Relaxed structures from a DFT study of a free-standing 0.18 nm thick (010) film of PtSi (Pnma); 1 atomic layer

They can include metastable forms, forms that only their symmetry keeps from distorting, and reference structures, such as a clean host or a free molecule. Many lattices were held, and may come from another functional.

A film (2 Pt and 2 Si atoms), relaxed in PBEsol:
4
Lattice="5.6158 0 0 0 5.953 0 0 0 15" pbc="T T F"
Si 0.763 3.134 7.5
Pt 3.005 3.622 7.5
Pt 0.197 5.308 7.5
Si 3.57 5.796 7.5

A film (2 Pt and 2 Si atoms), relaxed in r2SCAN:
4
Lattice="5.6158 0 0 0 5.953 0 0 0 15" pbc="T T F"
Si 0.76 3.19 7.5
Pt 3.007 3.565 7.5
Pt 0.199 5.364 7.5
Si 3.568 5.739 7.5
